Relaxed surfaces of ZnGa2GeP4 (I-42m)

Miller indices refer to the conventional cell with roughly a = 5.5 Å, c = 10.8 Å. A slab's termination, or an adsorbate's site, needn't be the most stable one. Unless it was free, the lattice is the bulk crystal's, which may come from another functional.

A (110) slab (6 Ga, 3 Ge, 12 P and 3 Zn atoms), relaxed in r2SCAN with the first 8 atoms held:
24
Lattice="6.6395 0 0 -2.1666 6.2761 0 0 0 23.5912" pbc="T T F"
Ga 3.32 0 10.841
P 5.546 0.779 10.823
Ga -1.083 3.138 10.841
P 1.143 3.917 10.859
Zn 0 0 12.768
P 2.221 0.804 12.768
Ge 2.236 3.138 12.768
P 4.438 3.914 12.768
P 1.25 3.841 6.653
P 5.65 0.705 6.916
Ga -0.73 3.003 7.396
Ga 1.396 5.986 7.396
Zn 2.164 3.19 8.794
P 2.195 0.814 8.915
P 4.42 3.936 8.915
Ge -2.157 6.269 8.894
Ga 3.294 0.003 14.746
P 5.519 0.798 14.735
Ga 5.545 3.161 14.746
P 1.133 3.925 14.663
Zn 2.534 2.926 16.222
Ge -1.854 6.053 16.195
P 2.298 0.668 16.798
P 4.591 3.885 16.798

A (102) slab (12 Ga, 6 Ge, 24 P and 6 Zn atoms), relaxed in r2SCAN:
48
Lattice="5.4496 0 0 0 15.3535 0 0 0 23.5666" pbc="T T F"
P 4.191 7.696 6.709
P 4.078 11.541 6.726
P 4.199 3.78 6.843
P 4.101 15.282 6.856
Zn 3.033 5.773 7.328
Ga 3.039 9.545 7.377
Ga 2.996 1.913 7.457
Ge 3.006 13.367 7.451
Ge 5.355 3.832 8.844
Ga 5.308 7.628 8.767
Zn 5.349 11.468 8.812
P 1.269 5.723 8.872
P 1.269 9.552 8.912
P 1.277 13.383 8.939
Ga 5.398 15.326 8.872
P 1.251 1.912 8.953
P 4.034 3.805 10.797
Ga 2.631 5.714 10.82
P 4.005 7.646 10.783
Ge 2.627 9.534 10.834
P 3.985 11.443 10.778
P 4.025 15.301 10.814
Zn 2.655 1.886 10.878
Ga 2.652 13.385 10.896
Ga 5.356 3.776 12.747
Zn 5.38 7.604 12.689
Ga 5.376 11.459 12.67
Ge 5.352 15.31 12.733
P 1.28 1.844 12.784
P 1.309 5.685 12.77
P 1.3 9.543 12.752
P 1.26 13.401 12.789
P 3.975 7.578 14.614
P 4.002 11.46 14.628
P 3.994 3.767 14.695
Ge 2.63 5.658 14.723
Ga 2.674 9.517 14.694
P 3.994 15.292 14.654
Ga 2.583 1.862 14.8
Zn 2.624 13.376 14.755
Ga 0.271 7.577 16.11
Ge 0.281 11.476 16.116
Zn 0.308 3.717 16.239
Ga 0.314 15.299 16.19
P 1.474 5.71 16.723
P 1.376 9.562 16.711
P 1.353 13.303 16.841
P 1.466 1.794 16.857

A (103) slab (16 Ga, 8 Ge, 32 P and 8 Zn atoms), relaxed in r2SCAN:
64
Lattice="5.4496 0 0 0 19.6015 0 0 0 25.9657" pbc="T T F"
P 1.353 4.863 7.136
Ge 0.616 2.67 7.42
P 3.293 13.905 7.791
P 1.625 8.683 7.901
P 4.079 18.104 7.924
Ga 0.362 6.729 8.097
Ga 2.827 16.152 8.326
Zn 2.919 0.411 8.639
P 4.049 2.532 8.631
Zn 0.526 10.543 8.739
P 1.622 12.737 8.883
Ga 2.742 4.474 9.017
Ga 5.194 14.128 9.361
P 4.054 6.399 9.543
P 1.046 16.071 9.769
Ge 2.779 8.339 9.882
Ge 5.248 17.998 9.935
P 1.219 0.249 10.256
P 4.15 10.231 10.312
Ga 5.382 2.206 10.6
P 1.356 4.094 10.93
Ga 2.691 12.055 10.881
Zn 0.041 6.004 11.393
P 4.041 13.873 11.371
Zn 2.572 15.73 11.601
P 1.424 7.907 11.786
P 3.946 17.642 11.86
Ga 2.566 19.515 12.193
Ga 5.443 9.729 12.252
P 3.981 1.814 12.455
P 1.334 11.603 12.738
Ge 2.696 3.72 12.792
P 4.059 5.584 13.228
Ge 5.42 13.467 13.173
P 1.256 15.373 13.511
Ga 2.719 7.458 13.713
Ga 5.291 17.273 13.773
P 1.221 19.146 14.105
P 4.149 9.28 14.179
Zn 5.297 1.457 14.364
P 1.317 3.314 14.594
Zn 2.766 11.183 14.572
P 4.081 13.093 15.035
Ga 5.416 5.132 15.085
Ga 2.658 14.981 15.366
P 1.425 6.956 15.654
P 3.944 16.938 15.71
Ge 2.524 18.79 16.03
Ge 0.055 8.848 16.084
P 3.771 1.116 16.197
P 1.329 10.788 16.423
Ga 2.469 3.059 16.605
Ga 0.018 12.713 16.949
P 4.347 4.45 17.083
Zn 3.251 6.644 17.227
P 1.324 14.655 17.335
Zn 0.194 16.776 17.327
Ga 0.102 1.035 17.64
Ga 3.087 10.458 17.869
P 1.354 18.685 18.042
P 4.349 8.504 18.065
P 0.568 3.282 18.175
Ge 3.341 14.517 18.546
P 4.078 12.324 18.83

A (211) slab (10 Ga, 5 Ge, 20 P and 5 Zn atoms), relaxed in r2SCAN with the first 14 atoms held:
40
Lattice="6.6395 0 0 -0.0698 10.1722 0 0 0 25.5119" pbc="T T F"
Ga 1.083 2.174 10.815
P 2.131 7.995 11.116
Ge 6.57 8.712 11.409
P 1.074 4.351 11.725
Ga 5.486 5.078 12.004
P 6.625 0.7 12.293
Zn 4.403 1.444 12.598
P 5.477 7.268 12.881
Ga 3.25 7.983 13.193
P 4.368 3.631 13.493
Ge 2.167 4.349 13.787
P 3.24 10.159 14.102
Ga 1.083 0.715 14.381
P 2.152 6.508 14.671
P 3.071 2.21 7.122
P 2.549 0.016 7.354
Ga 1.287 3.59 7.799
P 1.245 5.875 7.835
Zn 0.358 10.111 8.231
P 6.457 2.123 8.784
Ga 5.889 6.333 8.792
Ge 4.27 2.804 9.077
P 5.51 8.637 9.305
Ga 3.211 9.522 9.53
P 4.318 5.021 9.889
Zn 2.09 5.84 10.118
P 3.293 1.427 10.627
Zn 6.552 7.243 14.942
P 1.046 2.896 15.253
Ga 5.416 3.481 15.628
P 6.414 9.482 15.807
Ge 4.271 0.067 16.232
P 5.449 5.706 16.437
Ga 3.301 6.57 16.82
Zn 2.452 3.163 17.088
P 4.5 2.102 17.288
Ga 1.107 8.68 17.47
P 3.355 8.736 17.814
Ge 0.453 6.307 17.879
P 2.239 5.091 18.387
